Relaxed structures: Fm-3m BaSe(100) on P3121 BeF2(10-11)

4 cells of BaSe(100) on 3 of BeF2(10-11), with [01-1] along [1-10-1]; the film is strained by +4.7% and −2.1% in the plane and −0.2% along its normal. The learned potential PET-MAD placed the film on the substrate, for up to three pairs of terminations. DFT then relaxed up to 6 Å on each side of the interface, with the rest of the substrate held and the rest of the film rigid, and the same atoms of each slab alone.

The interface (24 Ba, 54 Be, 108 F and 24 Se atoms), relaxed in r2SCAN+rVV10:
210
Lattice="-6.9192 -6.473 0 6.9192 -6.473 0 0 0 50.4" pbc="T T F"
F 1.213 -11.38 6.972
F -1.093 -4.907 6.972
F 3.52 -4.907 6.972
F -0.564 -9.664 7.74
F -2.87 -3.191 7.74
F 1.743 -3.191 7.74
Be 0.357 -10.916 8.023
F -2.571 -8.079 8.02
F 2.042 -8.079 8.02
Be -1.949 -4.443 8.023
Be 2.663 -4.443 8.023
F -0.264 -1.606 8.02
Be -3.484 -6.931 8.293
Be 1.129 -6.931 8.293
Be 5.742 -6.931 8.293
F -0.716 -12.044 8.525
Be -1.179 -8.558 8.548
Be 3.434 -8.558 8.548
F -4.908 -7.265 8.468
F -0.296 -7.265 8.468
F 4.317 -7.265 8.468
F -3.023 -5.571 8.525
F 1.59 -5.571 8.525
Be 1.127 -2.085 8.548
F 1.096 -10.588 9.397
F -1.211 -4.115 9.397
F 3.402 -4.115 9.397
F -1.28 -8.895 10.057
F 3.333 -8.895 10.057
F 1.026 -2.421 10.057
Be 1.071 -10.948 10.878
F -2.999 -7.292 10.906
F 1.613 -7.292 10.906
Be -1.235 -4.475 10.878
Be 3.377 -4.475 10.878
F -0.693 -0.819 10.906
F -4.956 -5.724 11.154
F -0.343 -5.724 11.154
F 4.27 -5.724 11.154
Be -2.128 -8.541 11.292
Be 2.484 -8.541 11.292
Be 0.178 -2.068 11.292
F -0.344 -11.288 11.395
F -2.65 -4.815 11.395
F 1.963 -4.815 11.395
F -3.044 -9.715 11.676
F 1.569 -9.715 11.676
Be -3.539 -6.035 11.671
Be 1.074 -6.035 11.671
Be 5.687 -6.035 11.671
F -0.737 -3.242 11.676
F -1.224 -8.237 12.501
F 3.389 -8.237 12.501
F 1.082 -1.764 12.501
F -3.531 -6.349 13.185
F 1.082 -6.349 13.185
F 5.695 -6.349 13.185
Be -1.252 -8.524 14.025
Be 3.361 -8.524 14.025
Be 1.055 -2.051 14.025
F 1.604 -11.315 14.079
F -0.702 -4.842 14.079
F 3.911 -4.842 14.079
F -0.38 -9.771 14.324
F -2.687 -3.298 14.324
F 1.926 -3.298 14.324
Be -4.416 -6.06 14.415
Be 0.197 -6.06 14.415
Be 4.809 -6.06 14.415
F -2.687 -8.822 14.506
F 1.926 -8.822 14.506
F -0.38 -2.349 14.506
Be 1.055 -10.07 14.805
F -5.315 -7.279 14.752
F -0.702 -7.279 14.752
F 3.911 -7.279 14.752
Be -1.252 -3.597 14.805
Be 3.361 -3.597 14.805
F -3.531 -5.771 15.645
F 1.082 -5.771 15.645
F 5.695 -5.771 15.645
F 1.082 -10.357 16.329
F -1.224 -3.884 16.329
F 3.389 -3.884 16.329
F -0.702 -8.85 17.222
F 3.911 -8.85 17.222
Be -3.558 -6.058 17.168
Be 1.055 -6.058 17.168
Be 5.668 -6.058 17.168
F 1.605 -2.377 17.222
F -2.687 -7.306 17.468
F 1.926 -7.306 17.468
F -0.38 -0.833 17.468
Be 0.196 -10.068 17.558
F -4.993 -6.357 17.649
F -0.38 -6.357 17.649
F 4.232 -6.357 17.649
Be -2.11 -3.595 17.558
Be 2.503 -3.595 17.558
F -0.702 -11.286 17.895
Be -1.251 -7.604 17.948
Be 3.361 -7.604 17.948
F -3.008 -4.813 17.895
F 1.605 -4.813 17.895
Be 1.055 -1.131 17.948
F 1.082 -9.779 18.788
F -1.224 -3.306 18.788
F 3.389 -3.306 18.788
F -1.224 -7.891 19.472
F 3.389 -7.891 19.472
F 1.082 -1.418 19.472
F 6.106 -6.468 20.238
Be 1.029 -10.106 20.295
Be -1.197 -3.633 20.302
Be 3.359 -3.643 20.285
F -3.045 -6.438 20.379
F 1.783 -6.41 20.541
F -4.979 -4.856 20.496
F -0.304 -4.891 20.502
F 4.218 -4.857 20.573
Be -2.029 -7.518 20.713
F -2.634 -3.947 20.75
Be 0.151 -1.124 20.677
F -0.4 -10.459 20.755
Be 2.576 -7.738 20.806
F 1.946 -3.874 20.778
Be -1.269 -11.709 21.048
F 1.524 -8.859 21.017
Be 1.094 -5.159 21.113
Be -3.58 -5.129 21.063
F -0.619 -2.412 21.052
F -2.988 -8.838 21.224
F -1.1 -7.175 21.858
F -5.953 -7.086 21.884
F 3.463 -7.842 22.065
F 5.643 -5.585 22.527
F -3.636 -5.35 22.554
F 1.049 -5.336 22.61
Be -3.387 -8.985 22.96
F 2.057 -2.325 23.223
F 3.976 -3.892 23.295
Be -5.745 -7.502 23.368
Be -1.115 -7.478 23.405
F -0.309 -8.743 23.632
F -2.614 -7.867 23.631
F 1.288 -10.584 23.712
Be 3.419 -7.768 23.672
Be 4.739 -5.23 23.763
F -0.561 -3.795 23.77
F 3.625 -6.272 23.889
Be -4.385 -5.049 23.913
Be 0.37 -5.023 23.964
F -0.127 -1.345 24.088
F 2.058 -8.259 24.234
F -5.057 -6.446 24.226
F -0.626 -6.284 24.219
F 4.542 -8.598 24.378
Be 0.875 -9.297 24.496
Be -0.899 -2.59 24.688
F -3.46 -4.433 24.858
F -1.405 -11.458 24.983
F 1.357 -4.956 25.053
Se 0.267 -9.431 26.686
Ba 3.487 -3.276 26.847
Se -0.213 -2.93 26.821
Ba 0.005 -12.698 26.906
Ba 3.497 -9.655 27.117
Ba 0.114 -6.26 27.07
Se -3.344 -6.578 27.205
Se 3.517 -6.436 27.278
Se 0.053 -12.769 30.248
Se -3.423 -9.619 30.217
Ba 0.046 -9.549 30.294
Ba -3.425 -6.389 30.312
Se 0.052 -6.305 30.313
Ba 0.028 -3.06 30.293
Se 3.489 -9.615 30.363
Ba 3.522 -6.354 30.363
Ba 0.042 -12.812 33.6
Ba -3.417 -9.575 33.6
Se 0.042 -9.575 33.6
Ba 3.502 -9.575 33.6
Se -3.417 -6.339 33.6
Ba 0.042 -6.339 33.6
Se 3.502 -6.339 33.6
Se 0.043 -3.102 33.6
Se 0.042 -12.812 36.899
Se -3.417 -9.575 36.899
Ba 0.042 -9.575 36.899
Se 3.502 -9.575 36.899
Ba -3.417 -6.339 36.899
Se 0.042 -6.339 36.899
Ba 3.502 -6.339 36.899
Ba 0.043 -3.102 36.899
Ba 0.05 -12.809 40.207
Ba -3.409 -9.573 40.207
Se 0.039 -9.572 40.201
Ba 3.51 -9.573 40.207
Se -3.421 -6.335 40.201
Ba 0.05 -6.336 40.207
Se 3.498 -6.335 40.201
Se 0.039 -3.099 40.201
Se 0.044 -12.809 43.447
Se -3.416 -9.573 43.447
Ba 0.045 -9.573 43.422
Se 3.503 -9.573 43.447
Ba -3.415 -6.337 43.422
Se 0.044 -6.337 43.447
Ba 3.504 -6.337 43.422
Ba 0.045 -3.1 43.422

The strained slab of Fm-3m BaSe(100) alone (24 Ba and 24 Se atoms), relaxed in r2SCAN+rVV10:
48
Lattice="-6.9192 -6.473 0 6.9192 -6.473 0 0 0 30.24" pbc="T T F"
Ba 0.043 -12.808 6.946
Ba -3.417 -9.574 6.948
Se 0.044 -9.572 6.918
Ba 3.506 -9.572 6.943
Se -3.416 -6.337 6.919
Ba 0.04 -6.336 6.949
Se 3.503 -6.335 6.92
Se 0.038 -3.098 6.919
Se 0.04 -12.808 10.171
Se -3.422 -9.572 10.171
Ba 0.047 -9.571 10.164
Se 3.499 -9.571 10.17
Ba -3.419 -6.336 10.163
Se 0.039 -6.335 10.172
Ba 3.506 -6.336 10.162
Ba 0.044 -3.1 10.164
Ba 0.04 -12.81 13.474
Ba -3.419 -9.574 13.474
Se 0.04 -9.574 13.474
Ba 3.5 -9.574 13.474
Se -3.419 -6.337 13.474
Ba 0.04 -6.337 13.474
Se 3.5 -6.337 13.474
Se 0.04 -3.101 13.474
Se 0.04 -12.81 16.773
Se -3.419 -9.574 16.773
Ba 0.04 -9.574 16.773
Se 3.5 -9.574 16.773
Ba -3.419 -6.337 16.773
Se 0.04 -6.337 16.773
Ba 3.5 -6.337 16.773
Ba 0.04 -3.101 16.773
Ba 0.048 -12.808 20.082
Ba -3.411 -9.571 20.082
Se 0.037 -9.57 20.075
Ba 3.508 -9.571 20.082
Se -3.423 -6.334 20.075
Ba 0.048 -6.335 20.082
Se 3.496 -6.334 20.075
Se 0.037 -3.097 20.075
Se 0.042 -12.808 23.322
Se -3.418 -9.571 23.322
Ba 0.043 -9.572 23.297
Se 3.501 -9.571 23.322
Ba -3.417 -6.335 23.297
Se 0.042 -6.335 23.322
Ba 3.502 -6.335 23.297
Ba 0.043 -3.099 23.297
